Relaxed structures from a DFT study of these cases:
- W on Ga's site with added H near the interface of amorphous SiO2 on amorphous InGaZnO4 (model 2)
- W on Ga's site near the interface of amorphous SiO2 on amorphous InGaZnO4 (model 2)

They can include metastable forms and reference structures, such as a clean host or a free molecule. Learned potentials proposed many of the starting structures, and made any amorphous part.

A periodic cell (Ga19HIn20O150Si35WZn20, charge +4), relaxed in r2SCAN:
246
Lattice="11 0 0 0 11 0 0 0 26.7144" pbc="T T T"
O 6.988 1.431 0.122
In 8.382 5.818 0.086
O 3.444 9.086 0.061
Zn 10.717 3.532 0.633
O 7.258 3.925 0.576
O 6.629 6.899 0.706
Zn 5.807 0.151 0.849
O 9.608 10.501 0.827
O 6.686 9.46 0.895
Ga 2.496 10.504 1.067
Zn 2.663 7.568 1.189
O 9.708 7.787 1.245
Zn 2.378 2.546 1.685
O 3.908 6.237 1.721
O 4.163 0.079 1.765
O 1.421 9.169 1.812
O 1.068 4.089 2.022
O 9.746 2.47 2.063
O 9.078 5.34 2.089
Zn 10.502 0.616 2.17
O 1.499 0.871 2.178
In 8.431 9.204 2.176
Zn 10.714 6.567 2.308
In 7.935 3.456 2.58
In 5.696 6.646 2.568
O 1.451 6.832 3.005
O 3.47 3.261 3.059
In 2.781 5.211 3.172
O 6.644 2.029 3.372
O 7.44 7.652 3.414
Ga 4.573 10.276 3.415
O 9.048 10.796 3.459
O 6.773 5.082 3.647
Ga 1.653 8.591 3.621
In 0.032 3.415 3.697
O 3.561 8.76 3.716
O 6.383 10.21 3.73
Ga 8.504 6.016 3.808
Zn 4.847 2.379 4.014
Zn 1.935 0.782 4.135
Ga 7.462 0.648 4.296
O 9.207 4.112 4.422
O 10.012 6.854 4.431
O 3.845 0.61 4.49
O 4.436 6.232 4.46
O 0.956 10.004 4.637
O 0.449 1.78 4.846
Zn 10.207 0.149 5.081
O 1.582 4.653 5.122
Zn 6.894 8.683 5.054
Ga 5.785 5.156 5.309
Ga 3.747 7.694 5.461
O 8.659 1.31 5.582
O 4.66 3.638 5.649
O 1.837 7.778 5.595
In 0.294 6.308 5.961
O 5.056 8.988 5.973
Ga 2.841 3.684 6.132
O 6.693 6.751 6.13
O 8.263 9.571 6.108
O 6.164 0.948 6.26
In 9.055 3.218 6.347
O 7.1 4.252 6.434
In 4.318 0.012 6.481
Ga 1.131 9.468 6.486
O 2.65 1.858 6.604
O 0.023 10.949 6.966
Zn 6.133 2.696 7.112
O 9.605 5.33 7.086
O 4.025 6.704 7.15
Zn 7.858 0.362 7.196
Ga 0.906 1.519 7.272
Ga 7.811 5.827 7.282
O 2.731 9.824 7.339
O 10.813 2.968 7.518
Zn 5.648 7.784 7.477
O 10.892 8.328 7.475
Ga 9.095 8.841 7.519
O 2.86 4.158 7.945
O 8.049 2.25 8.12
O 1.041 6.137 8.202
Ga 2.903 5.97 8.342
O 8.268 7.412 8.384
Zn 3.386 2.276 8.527
Zn 10.89 4.594 8.488
O 4.49 0.499 8.617
O 8.449 10.138 8.764
O 5.402 2.978 8.956
O 1.662 1.474 9.06
O 7.224 5.285 9.075
O 5.473 8.627 9.132
Ga 0.629 7.78 9.225
In 3.606 9.612 9.211
Ga 8.709 2.684 9.745
O 2.671 7.517 9.697
Ga 5.783 4.529 9.798
Ga 8.728 6.232 9.86
Zn 9.973 10.556 9.902
O 0.627 9.522 10.042
In 5.534 1.232 10.25
O 9.58 4.403 10.166
O 3.957 5.17 10.191
In 7.18 9.012 10.196
O 9.989 1.484 10.294
O 10.35 7.06 10.335
Ga 0.738 1.923 10.502
O 3.723 2.493 10.795
O 7.439 2.21 11.075
O 3.523 10.43 11.12
O 1.247 3.722 11.18
O 7.846 7.178 11.217
O 6.238 10.607 11.313
W 3.062 4.027 11.409
Ga 3.474 7.201 11.391
O 8.873 9.795 11.49
O 6.121 4.711 11.69
In 1.572 10.099 11.822
Zn 10.537 4.821 11.912
O 5.135 7.775 12.014
O 1.044 1.121 12.109
H 5.325 4.4 12.195
In 9.651 8.025 12.306
In 7.813 0.413 12.422
O 2.671 5.727 12.365
O 2.565 8.306 12.542
Zn 7.24 3.334 12.753
O 4.034 3.755 12.935
In 6.699 6.561 12.885
In 4.383 9.663 12.907
O 10.679 6.362 12.971
O 6.415 1.785 13.483
O 8.061 4.899 13.546
Zn 1.283 7.156 13.502
O 0.264 9.183 13.46
O 10.266 3.615 13.605
O 9.318 0.819 13.781
In 0.491 1.974 13.878
O 8.155 7.75 13.876
O 2.49 10.554 13.891
O 5.694 10.479 14.229
In 3.387 5.135 14.41
O 5.264 6.253 14.46
Si 9.144 4.279 14.63
Si 1.209 9.919 14.607
O 2.085 3.079 14.696
Si 5.734 1.006 14.765
Si 9.592 0.088 15.204
O 0.274 0.172 15.168
O 4.268 1.583 15.157
O 2.107 6.527 15.236
O 8.252 3.151 15.377
Si 8.156 8.239 15.429
O 8.868 9.686 15.367
O 4.011 8.239 15.688
Si 3.158 2.536 15.802
O 9.834 5.138 15.81
Si 5.297 7.251 15.788
O 6.597 8.167 15.87
O 1.458 8.956 15.86
O 6.675 1.208 16.076
O 3.946 3.995 16.165
Si 2.524 7.797 16.213
O 9.27 1.009 16.457
Si 8.012 2.013 16.515
O 8.955 7.397 16.521
O 5.081 6.226 17.012
O 2.409 1.964 17.069
Si 9.381 5.973 17.154
Si 4.661 4.744 17.493
O 2.544 7.527 17.768
O 5.927 3.896 17.921
O 8.149 5.24 17.903
O 8.072 2.594 18
O 10.547 6.219 18.224
O 0.451 0.742 18.308
Si 1.73 1.738 18.526
Si 7.419 3.953 18.571
O 3.572 4.781 18.643
O 1.243 3.134 19.172
O 9.81 9.7 19.306
O 2.854 1.027 19.45
Si 2.552 7.884 19.364
Si 10.727 0.029 19.583
O 3.013 9.398 19.617
Si 10.82 6.53 19.812
O 1.086 7.523 19.904
O 3.591 6.933 20.122
O 7.421 3.936 20.17
Si 3.728 5.337 20.183
O 9.787 1.101 20.365
Si 2.556 10.741 20.405
O 0.072 5.088 20.522
O 9.629 7.373 20.521
Si 1.165 3.886 20.617
O 0.958 10.649 20.58
O 5.196 5.088 20.714
Si 9.226 8.939 20.665
O 2.584 4.572 21.005
O 7.632 9.004 20.994
Si 6.463 4.401 21.407
O 0.891 2.744 21.73
Si 9.29 0.558 21.818
O 3.235 10.959 21.835
O 7.672 0.503 21.901
O 9.776 9.959 21.861
Si 7.124 9.984 22.213
O 5.889 3.146 22.251
O 7.22 5.468 22.317
O 5.53 9.858 22.256
O 9.938 1.482 22.974
Si 4.338 10.675 22.968
Si 0.377 2.214 23.159
O 9.534 4.97 23.422
O 8.744 7.394 23.373
Si 8.182 5.874 23.546
O 4.969 1.035 23.579
Si 5.338 2.598 23.649
O 7.722 9.716 23.71
O 1.297 1.183 24.037
O 3.957 3.323 24.186
O 0.409 3.448 24.193
O 3.69 9.842 24.192
O 0.879 5.973 24.294
Si 8.779 8.671 24.362
Si 10.713 4.86 24.491
O 6.487 2.891 24.773
O 3.166 7.303 24.8
O 10.219 9.204 24.798
O 7.496 5.653 24.965
Si 3.908 8.668 25.274
Si 2.012 6.329 25.387
O 5.503 8.389 25.395
Si 1.133 1.271 25.65
Si 3.448 3.494 25.706
O 8.091 8.204 25.794
O 2.721 4.921 25.917
O 10.191 4.872 26.057
O 10.705 1.836 26.225
O 2.337 2.338 26.263
O 1.422 10.817 26.296
Si 6.366 2.922 26.384
Si 6.642 8.245 26.502
Zn 8.937 1.024 26.611
O 1.27 7.115 26.607
O 4.744 3.144 26.684
In 10.962 8.969 26.689

A periodic cell (Ga19HIn20O150Si35WZn20, charge +4), relaxed in r2SCAN:
246
Lattice="11 0 0 0 11 0 0 0 26.7144" pbc="T T T"
In 8.329 5.774 0.037
In 10.94 9.02 0.001
O 3.445 9.155 0.015
O 6.95 1.424 0.137
Zn 10.72 3.57 0.632
O 7.239 3.909 0.571
O 6.61 6.887 0.691
Zn 5.77 0.122 0.823
O 9.576 10.568 0.849
O 6.672 9.452 0.895
Zn 2.664 7.616 1.148
Ga 2.492 10.546 1.063
O 9.72 7.907 1.323
Zn 2.391 2.578 1.695
O 3.912 6.299 1.687
O 4.143 0.133 1.772
O 1.444 9.201 1.792
O 1.085 4.125 2.004
O 9.049 5.405 2.047
O 9.764 2.535 2.082
Zn 10.467 0.677 2.191
O 1.474 0.923 2.197
In 8.405 9.288 2.213
Zn 10.703 6.62 2.304
In 7.939 3.505 2.595
In 5.694 6.698 2.567
O 1.454 6.866 2.972
O 3.482 3.324 3.052
In 2.796 5.271 3.147
O 7.42 7.728 3.434
Ga 4.559 10.36 3.438
O 6.634 2.137 3.462
O 8.98 10.907 3.488
Ga 1.652 8.62 3.598
In 0.073 3.485 3.696
O 6.79 5.148 3.673
O 3.56 8.837 3.722
Ga 8.498 6.095 3.782
O 6.361 10.292 3.777
Zn 1.908 0.79 4.127
Zn 4.82 2.465 4.062
Ga 7.388 0.748 4.418
O 9.229 4.166 4.366
O 4.461 6.299 4.404
O 10.019 6.902 4.404
O 3.823 0.685 4.528
O 0.882 10.053 4.549
O 0.441 1.845 4.907
Zn 10.069 0.033 5.124
O 1.573 4.712 5.117
Zn 6.901 8.734 5.101
Ga 5.793 5.255 5.342
Ga 3.752 7.747 5.43
O 1.838 7.861 5.532
O 8.668 1.377 5.686
O 4.658 3.744 5.702
In 0.285 6.386 5.967
O 5.079 9.024 6.007
O 8.318 9.634 6.114
Ga 2.843 3.837 6.204
O 6.696 6.77 6.197
O 6.202 1.033 6.272
In 9.044 3.323 6.279
Ga 1.108 9.529 6.39
In 4.385 0.052 6.505
O 7.125 4.253 6.468
O 2.602 2.029 6.652
O 0.028 0.008 6.923
Ga 0.802 1.665 6.867
O 9.619 5.313 7.035
O 4.013 6.653 7.005
Zn 6.014 2.818 7.139
O 2.691 9.997 7.201
Zn 7.914 0.399 7.29
Ga 7.827 5.835 7.357
O 10.9 8.398 7.393
Zn 5.534 7.794 7.525
O 10.651 2.881 7.62
Ga 9.089 8.851 7.559
O 2.757 4.291 8.02
O 1.012 6.177 8.071
Zn 0.006 4.578 8.423
Ga 2.924 6.125 8.362
O 8.362 7.373 8.383
O 7.763 2.04 8.501
O 4.458 0.737 8.575
Zn 3.374 2.555 8.681
O 8.465 10.094 8.822
O 5.287 3.26 9.025
O 7.424 5.178 9.138
Ga 0.702 7.853 9.108
O 1.794 1.48 9.23
In 2.749 10.569 9.165
O 5.485 8.422 9.263
O 2.586 7.743 9.377
In 6.057 1.416 9.804
Ga 8.794 2.766 9.882
Ga 8.92 6.23 9.858
O 0.75 9.696 9.918
Ga 5.838 4.761 9.963
O 4.25 5.897 9.963
Zn 9.932 10.515 10.039
O 9.797 4.403 10.162
O 10.471 7.227 10.304
O 10 1.464 10.433
In 7.155 8.979 10.38
Ga 4.121 8.043 10.544
Ga 0.782 1.723 10.676
H 3.774 5.569 10.752
O 3.576 9.917 10.961
O 6.391 10.837 11.045
O 7.532 2.406 11.242
O 3.682 2.511 11.191
O 8.052 7.104 11.24
O 8.902 9.747 11.61
O 5.963 4.858 11.774
O 1.099 3.195 11.881
O 5.582 8.096 11.885
In 1.677 9.634 11.851
Zn 10.574 4.572 12.04
O 1.06 0.628 12.138
O 2.901 7.864 12.32
In 7.82 0.509 12.382
O 2.827 5.102 12.447
In 9.72 7.92 12.391
W 2.96 3.297 12.554
Zn 6.683 3.391 12.837
In 6.808 6.496 12.795
O 10.821 6.21 12.904
Zn 1.564 6.791 13.195
In 4.409 9.266 13.174
O 0.407 8.902 13.455
O 6.459 1.63 13.627
O 4.475 3.519 13.588
In 0.217 1.737 13.658
O 10.066 3.437 13.685
O 9.324 0.64 13.844
O 7.851 4.798 13.759
O 2.61 10.169 13.922
O 8.221 7.652 13.97
O 2.212 2.58 14.322
O 5.755 10.276 14.282
O 5.369 6.763 14.358
In 3.923 5.318 14.487
Si 1.253 9.695 14.634
Si 8.963 4.099 14.723
Si 5.799 0.779 14.858
O 2.366 6.492 15.141
O 0.342 10.99 15.116
O 4.328 1.329 15.333
Si 9.67 10.942 15.277
O 8.099 2.99 15.519
Si 8.261 8.111 15.524
O 9.049 9.516 15.509
Si 3.178 2.359 15.707
O 9.791 4.903 15.869
Si 5.403 7.385 15.896
O 1.448 8.802 15.947
O 4.08 8.317 15.956
O 3.847 3.854 16.144
O 6.742 8.189 16.129
O 6.74 0.888 16.181
Si 2.578 7.698 16.255
O 9.356 0.92 16.487
Si 8.007 1.803 16.604
O 9.022 7.203 16.583
O 5.101 6.016 16.746
O 2.201 1.958 16.89
Si 9.388 5.764 17.2
Si 4.644 4.602 17.437
O 2.533 7.31 17.788
O 5.898 3.758 17.9
O 8.133 5.058 17.942
O 8.012 2.376 18.096
O 0.398 0.671 18.261
O 10.544 6.011 18.284
Si 1.671 1.677 18.414
Si 7.387 3.777 18.591
O 3.594 4.783 18.6
O 1.241 3.059 19.136
O 2.845 0.935 19.258
O 9.807 9.62 19.31
Si 2.521 7.791 19.353
O 3.002 9.313 19.522
Si 10.72 10.956 19.558
Si 10.819 6.429 19.841
O 1.046 7.476 19.888
O 7.391 3.798 20.189
Si 3.749 5.281 20.16
O 3.54 6.869 20.175
Si 2.575 10.686 20.282
O 9.804 1.035 20.355
O 9.625 7.287 20.537
O 0.985 10.595 20.517
Si 1.207 3.791 20.597
O 0.139 5.018 20.588
O 5.237 5.079 20.649
Si 9.239 8.863 20.677
O 2.654 4.43 20.961
O 7.647 8.941 21.011
Si 6.462 4.37 21.395
O 0.935 2.646 21.705
O 3.281 10.938 21.698
Si 9.314 0.499 21.811
O 7.695 0.454 21.892
O 9.8 9.899 21.86
O 5.542 9.838 22.23
Si 7.136 9.943 22.209
O 5.838 3.167 22.27
O 7.243 5.456 22.263
Si 4.327 10.659 22.891
O 9.955 1.439 22.959
Si 0.389 2.18 23.142
O 9.529 4.95 23.398
O 8.76 7.374 23.381
O 4.918 1.028 23.525
Si 8.18 5.856 23.512
Si 5.289 2.586 23.651
O 7.714 9.684 23.716
O 1.299 1.172 24.055
O 0.417 3.446 24.141
O 3.668 9.818 24.107
O 3.915 3.31 24.198
O 0.871 5.975 24.284
Si 8.78 8.65 24.372
Si 10.713 4.851 24.462
O 6.438 2.852 24.781
O 3.16 7.311 24.807
O 10.204 9.213 24.819
O 7.458 5.62 24.914
Si 3.903 8.691 25.238
Si 1.992 6.348 25.385
O 5.501 8.414 25.384
Si 1.104 1.297 25.66
Si 3.417 3.509 25.715
O 8.089 8.164 25.799
O 2.696 4.937 25.922
O 10.173 4.868 26.024
O 10.672 1.875 26.209
O 2.306 2.359 26.278
O 1.38 10.85 26.323
Si 6.327 2.909 26.392
Si 6.634 8.239 26.498
Zn 8.909 1.065 26.601
O 1.248 7.145 26.596
O 4.711 3.158 26.696

A periodic cell (Ga19HIn20O150Si35WZn20, charge +2), relaxed in r2SCAN:
246
Lattice="11 0 0 0 11 0 0 0 26.7144" pbc="T T T"
O 3.482 9.16 0
In 8.428 5.884 0.08
Zn 9.036 1.216 0.224
O 7.004 1.531 0.205
Zn 10.739 3.572 0.591
O 7.236 4.043 0.574
O 6.667 6.973 0.693
Zn 5.869 0.218 0.894
O 6.767 9.533 0.891
O 9.752 10.579 0.96
Zn 2.701 7.634 1.137
Ga 2.549 10.568 1.05
O 9.74 7.818 1.212
Zn 2.384 2.597 1.696
O 3.954 6.319 1.66
O 4.229 0.085 1.769
O 9.579 2.46 1.822
O 1.483 9.199 1.765
O 1.04 4.122 1.998
O 1.636 0.891 2.143
O 9.087 5.393 2.095
In 8.504 9.247 2.184
Zn 10.725 6.608 2.316
Zn 10.601 0.749 2.404
In 7.91 3.519 2.574
In 5.737 6.706 2.558
O 3.527 3.369 2.983
O 1.483 6.877 2.959
In 2.845 5.298 3.137
O 6.622 2.083 3.378
O 7.473 7.727 3.435
Ga 4.571 10.366 3.457
O 8.989 10.826 3.504
Ga 1.659 8.642 3.582
In 0.056 3.629 3.75
O 6.773 5.148 3.682
O 3.553 8.852 3.724
Ga 8.491 6.065 3.825
O 6.358 10.266 3.83
Zn 4.841 2.49 4.049
Zn 1.948 0.866 4.203
Ga 7.464 0.705 4.27
O 0.203 1.68 4.292
O 9.161 4.11 4.406
O 4.472 6.343 4.366
O 10.054 6.834 4.398
O 3.87 0.715 4.514
O 0.888 10.051 4.549
Zn 10.101 0.183 5.141
O 1.533 4.684 5.08
Zn 6.89 8.734 5.13
Ga 5.725 5.267 5.377
Ga 3.751 7.781 5.416
O 1.829 7.848 5.547
O 8.563 1.359 5.633
O 4.583 3.743 5.615
In 0.286 6.37 6.007
O 5.02 9.081 6.036
Ga 2.791 3.715 6.145
O 6.704 6.832 6.183
O 8.253 9.639 6.193
O 2.417 1.903 6.386
In 8.973 3.266 6.383
Ga 1.055 9.514 6.365
O 6.109 1.081 6.52
O 7.028 4.31 6.482
In 4.307 0.15 6.554
O 10.977 0.017 6.933
O 4.065 6.623 6.922
O 9.592 5.318 7.056
O 2.604 10.098 7.163
Zn 7.827 0.403 7.3
Ga 0.9 1.529 7.374
Zn 6.128 2.821 7.368
Ga 7.803 5.87 7.354
O 10.869 8.369 7.396
O 10.805 2.964 7.459
Zn 5.508 7.842 7.533
Ga 9.06 8.878 7.612
O 2.809 4.223 7.919
O 1.058 6.117 8.094
O 8.063 2.289 8.215
Ga 3.004 6.09 8.304
O 8.353 7.391 8.436
Zn 10.954 4.574 8.455
O 4.264 0.775 8.737
O 8.419 10.125 8.889
Zn 3.342 2.699 8.965
O 7.418 5.18 9.115
Ga 0.711 7.789 9.092
O 1.68 1.428 9.175
O 5.355 3.193 9.164
O 2.609 7.881 9.172
In 2.717 10.366 9.178
O 5.451 8.505 9.267
O 4.276 5.965 9.784
Ga 8.732 2.729 9.85
Ga 5.785 4.85 9.923
Ga 8.888 6.186 9.885
O 0.715 9.613 9.933
Zn 9.924 10.473 10.099
O 9.782 4.354 10.188
In 5.569 1.371 10.28
O 10.495 7.137 10.322
O 9.963 1.439 10.425
In 7.134 8.929 10.406
Ga 4.117 7.804 10.518
H 3.417 4.814 10.568
Ga 0.758 1.601 10.743
O 3.215 3.862 10.769
O 3.528 9.83 10.997
O 7.441 2.246 11.154
O 8.045 7.07 11.271
O 6.226 10.722 11.345
O 8.858 9.711 11.636
O 3.841 1.678 11.672
O 6.08 4.866 11.706
O 5.58 8.078 11.891
In 1.663 9.335 11.878
O 1.094 3.002 11.986
Zn 10.718 4.472 11.995
O 2.852 7.543 11.991
O 0.937 0.381 12.105
In 7.878 0.49 12.413
In 9.746 7.839 12.374
W 3.18 3.1 12.572
Zn 6.687 3.423 12.826
In 6.734 6.482 12.849
In 4.674 9.777 12.77
O 10.753 6.082 12.956
In 3.123 5.941 13.289
O 4.61 3.516 13.45
O 0.343 8.812 13.502
In 0.338 1.686 13.638
O 6.605 1.7 13.694
O 7.898 4.732 13.782
O 2.648 9.95 13.819
O 9.366 0.698 13.861
O 10.227 3.451 13.861
O 8.279 7.541 13.955
O 5.11 6.498 14.207
O 2.317 2.571 14.307
O 5.866 10.35 14.291
Si 1.279 9.614 14.598
Si 9.013 4.087 14.744
Zn 0.337 5.953 14.71
Si 5.888 0.844 14.895
O 0.369 10.931 15.079
O 4.382 1.312 15.296
O 2.058 6.376 15.327
Si 9.694 10.916 15.252
O 8.923 9.539 15.417
Si 8.133 8.124 15.455
Si 3.278 2.401 15.706
O 8.275 3.055 15.712
Si 5.26 7.166 15.685
O 9.857 5.123 15.816
O 6.566 8.101 15.824
O 3.962 8.107 15.886
O 1.421 8.821 15.985
O 3.981 3.782 16.145
O 6.792 0.959 16.242
Si 2.474 7.631 16.301
O 9.402 0.845 16.516
O 8.854 7.294 16.636
Si 8.102 1.787 16.694
O 2.25 1.929 16.843
O 5.294 5.989 16.788
Si 9.357 5.898 17.242
Si 4.743 4.578 17.343
O 5.982 3.734 17.928
O 2.452 7.351 17.861
O 8.25 5.002 17.958
O 0.468 0.661 18.245
O 8.097 2.334 18.198
O 10.567 6.205 18.249
Si 1.74 1.677 18.366
O 3.7 4.795 18.538
Si 7.444 3.752 18.626
O 1.282 3.059 19.079
O 2.904 0.953 19.244
O 9.88 9.633 19.312
Si 2.564 7.815 19.409
O 3.057 9.334 19.592
Si 10.787 10.977 19.551
Si 10.863 6.487 19.848
O 1.108 7.496 20.016
Si 3.818 5.288 20.083
O 7.472 3.847 20.224
O 3.626 6.88 20.152
O 9.858 1.06 20.325
Si 2.631 10.731 20.299
Si 1.245 3.811 20.529
O 0.145 5.018 20.487
O 9.655 7.319 20.549
O 1.041 10.643 20.533
O 5.273 5.064 20.663
Si 9.286 8.9 20.68
O 2.679 4.476 20.875
O 7.691 8.996 20.994
Si 6.511 4.395 21.416
O 3.339 0.021 21.708
O 0.982 2.691 21.664
Si 9.369 0.546 21.789
O 7.749 0.508 21.857
O 9.848 9.942 21.852
O 5.592 9.899 22.215
Si 7.186 10.002 22.194
O 5.918 3.169 22.28
O 7.255 5.494 22.302
O 10.015 1.489 22.924
Si 4.38 10.71 22.901
Si 0.449 2.231 23.114
O 9.577 5.026 23.376
O 8.774 7.44 23.358
Si 8.221 5.916 23.528
O 4.982 1.06 23.56
Si 5.359 2.621 23.672
O 7.774 9.755 23.692
O 1.371 1.228 24.014
O 0.46 3.505 24.094
O 3.713 9.843 24.088
O 3.982 3.359 24.185
O 0.928 6.021 24.248
Si 10.761 4.905 24.442
Si 8.828 8.713 24.358
O 6.501 2.903 24.798
O 3.231 7.335 24.774
O 10.27 9.226 24.796
O 7.546 5.691 24.95
Si 3.952 8.722 25.229
Si 2.048 6.386 25.355
O 5.556 8.48 25.378
Si 1.185 1.316 25.631
Si 3.47 3.547 25.704
O 8.128 8.25 25.779
O 2.737 4.972 25.893
O 10.231 4.921 26.003
O 10.774 1.906 26.171
O 2.381 2.384 26.241
O 1.478 10.858 26.258
Si 6.379 2.989 26.412
Si 6.686 8.323 26.498
O 1.306 7.184 26.557
O 4.758 3.222 26.687
In 0.006 9.071 26.706

A periodic cell (Ga19HIn20O150Si35WZn20, charge +1, net moment 1 μB), relaxed in r2SCAN:
246
Lattice="11 0 0 0 11 0 0 0 26.7144" pbc="T T T"
In 10.982 9.05 0.028
In 8.407 5.857 0.102
O 3.501 9.075 0.065
Zn 9.024 1.197 0.221
O 6.995 1.509 0.163
Zn 10.732 3.552 0.596
O 7.234 4.009 0.562
O 6.66 6.947 0.712
Zn 5.882 0.211 0.908
O 6.764 9.517 0.883
Ga 2.547 10.516 1.038
O 9.728 10.567 0.97
Zn 2.674 7.571 1.175
O 9.714 7.825 1.259
O 4.225 0.057 1.742
Zn 2.359 2.56 1.69
O 3.95 6.253 1.676
O 9.571 2.439 1.811
O 1.465 9.173 1.776
O 1.032 4.081 2
O 1.613 0.848 2.089
O 9.088 5.362 2.096
In 8.471 9.268 2.227
Zn 10.701 6.601 2.338
Zn 10.56 0.733 2.42
In 7.913 3.476 2.579
In 5.718 6.678 2.573
O 1.481 6.84 2.928
O 3.495 3.311 2.996
In 2.825 5.249 3.147
O 6.634 2.041 3.373
O 7.469 7.676 3.415
Ga 4.592 10.278 3.405
O 8.957 10.847 3.53
O 6.773 5.103 3.645
Ga 1.675 8.584 3.591
O 3.579 8.761 3.678
O 6.385 10.235 3.743
In 0.058 3.583 3.765
Ga 8.498 6.024 3.83
Zn 4.848 2.421 3.986
Zn 1.945 0.754 4.098
O 0.243 1.625 4.273
O 3.857 0.64 4.432
Ga 7.391 0.706 4.43
O 9.168 4.093 4.407
O 4.458 6.263 4.41
O 10.058 6.807 4.411
O 0.951 9.988 4.571
O 1.551 4.645 5.034
Zn 10.102 0.101 5.13
Zn 6.927 8.715 5.068
Ga 5.776 5.185 5.334
Ga 3.77 7.725 5.436
O 1.85 7.771 5.543
O 4.626 3.667 5.576
O 8.662 1.37 5.67
O 5.065 9.037 5.936
Ga 2.82 3.656 6.021
In 0.231 6.383 6.085
O 6.74 6.78 6.105
O 8.323 9.59 6.091
O 6.199 0.999 6.227
In 4.331 0.094 6.439
O 2.574 1.836 6.438
In 9.057 3.285 6.428
O 7.05 4.272 6.45
Ga 1.129 9.448 6.415
O 0.017 10.928 6.878
O 4.113 6.68 7.033
O 9.599 5.316 7.101
O 2.719 9.929 7.21
Zn 7.886 0.432 7.297
Ga 0.963 1.398 7.335
Zn 6.175 2.71 7.276
O 10.975 2.942 7.261
Ga 7.807 5.842 7.33
Zn 5.671 7.83 7.449
O 10.872 8.321 7.414
Ga 9.06 8.846 7.563
O 2.78 4.188 7.799
O 1.159 6.208 8.121
O 8.03 2.355 8.175
Zn 0.661 4.338 8.339
Ga 3.037 6.04 8.328
O 8.237 7.417 8.414
Zn 3.342 2.397 8.539
O 4.497 0.641 8.554
O 8.389 10.152 8.758
O 1.743 1.303 9.032
O 5.263 3.069 9.009
O 7.219 5.254 9.078
O 5.423 8.742 9.051
In 3.56 9.792 9.122
Ga 0.652 7.818 9.216
O 2.645 7.838 9.478
Ga 5.656 4.683 9.789
Ga 8.589 2.763 9.879
O 4.054 5.615 9.921
Ga 8.768 6.135 9.925
O 0.519 9.575 10.007
Zn 9.853 10.597 9.995
O 9.956 1.538 10.065
O 1.262 3.743 10.097
In 7.08 8.966 10.24
O 10.351 7.088 10.282
Ga 0.696 1.976 10.386
In 5.204 1.344 10.454
O 9.291 4.39 10.57
O 3.517 10.699 11.023
O 7.297 2.164 11.126
Ga 3.597 7.258 11.066
O 3.746 2.819 11.209
O 7.872 7.151 11.232
O 6.091 10.62 11.292
W 2.584 4.218 11.472
O 8.737 9.779 11.48
O 2.237 6.036 11.631
O 5.962 4.765 11.706
In 1.583 10.156 11.712
O 5.24 7.843 11.834
O 0.855 1.095 11.983
H 5.064 4.629 12.103
Zn 10.393 4.71 12.203
In 9.66 8.041 12.283
O 2.724 8.388 12.335
In 7.606 0.362 12.476
O 1.159 3.777 12.556
Zn 7.095 3.386 12.707
In 4.416 9.697 12.745
In 6.723 6.605 12.895
O 10.652 6.405 13.027
Zn 1.396 7.118 13.254
O 0.325 9.178 13.314
O 6.314 1.861 13.569
O 7.93 4.881 13.661
O 9.086 0.629 13.8
In 0.619 2.093 13.778
O 9.942 3.349 13.777
O 2.494 10.602 13.776
O 8.159 7.856 13.911
In 3.561 5.011 14.127
O 5.731 10.476 14.125
O 5.382 6.42 14.473
Si 1.214 9.945 14.479
Si 5.738 0.955 14.802
Si 8.937 4.161 14.755
O 2.114 2.935 14.875
O 0.257 0.187 15.03
O 2.286 6.557 15.009
Si 9.592 0.069 15.198
O 4.302 1.489 15.303
Si 8.193 8.254 15.487
O 7.942 3.203 15.604
O 9.053 9.618 15.601
O 4.07 8.329 15.749
O 1.491 8.966 15.721
Si 5.364 7.352 15.812
Si 3.25 2.533 15.905
O 9.781 4.994 15.867
Si 2.558 7.793 16.049
O 6.643 8.306 15.972
O 6.715 0.988 16.11
O 4.052 4.008 16.13
O 9.324 1.089 16.41
O 8.87 7.254 16.542
Si 7.953 1.917 16.585
O 5.178 6.271 17.015
Si 9.375 5.873 17.178
O 2.645 2.028 17.277
Si 4.722 4.783 17.436
O 2.47 7.498 17.625
O 5.943 3.907 17.957
O 8.243 5.098 18.032
O 7.968 2.411 18.117
O 10.562 6.207 18.215
O 0.536 0.808 18.335
Si 1.81 1.806 18.617
Si 7.417 3.844 18.622
O 3.624 4.818 18.598
O 1.268 3.204 19.214
Si 2.551 7.911 19.194
O 9.811 9.77 19.282
O 2.986 9.445 19.445
Si 10.767 0.07 19.564
O 2.858 1.093 19.628
Si 10.847 6.569 19.778
O 1.119 7.556 19.834
O 3.629 7.016 19.979
Si 3.775 5.422 20.107
O 7.395 3.866 20.227
O 9.853 1.151 20.369
Si 2.558 10.696 20.391
O 9.671 7.434 20.494
Si 1.215 3.978 20.639
O 0.102 5.161 20.557
Si 9.26 8.994 20.643
O 0.962 10.599 20.566
O 5.23 5.2 20.701
O 2.634 4.692 20.975
O 7.67 9.056 20.993
Si 6.452 4.445 21.412
Si 9.351 0.606 21.817
O 0.969 2.836 21.758
O 3.235 10.766 21.833
O 7.73 0.553 21.913
O 9.812 10.001 21.851
Si 7.192 10.03 22.229
O 5.824 3.224 22.262
O 7.245 5.495 22.316
O 5.601 9.898 22.286
O 10.006 1.533 22.96
Si 4.361 10.664 22.967
Si 0.437 2.274 23.169
O 9.566 5.005 23.405
O 8.771 7.425 23.369
O 4.905 1.086 23.508
Si 8.211 5.903 23.543
Si 5.301 2.638 23.651
O 7.794 9.754 23.718
O 1.368 1.238 24.019
O 3.936 3.373 24.193
O 0.446 3.503 24.201
O 3.755 9.857 24.222
O 0.91 6.022 24.259
Si 8.836 8.693 24.374
Si 10.743 4.913 24.482
O 6.458 2.893 24.77
O 3.222 7.312 24.785
O 10.279 9.197 24.816
O 7.533 5.675 24.962
Si 3.967 8.669 25.287
Si 2.031 6.375 25.37
O 5.565 8.407 25.392
Si 1.188 1.284 25.641
Si 3.448 3.538 25.721
O 8.137 8.22 25.792
O 2.708 4.959 25.919
O 10.217 4.935 26.041
O 10.778 1.864 26.192
O 1.499 10.814 26.231
O 2.379 2.36 26.253
Si 6.367 2.973 26.39
Si 6.697 8.292 26.515
O 1.288 7.169 26.569
O 4.75 3.215 26.684
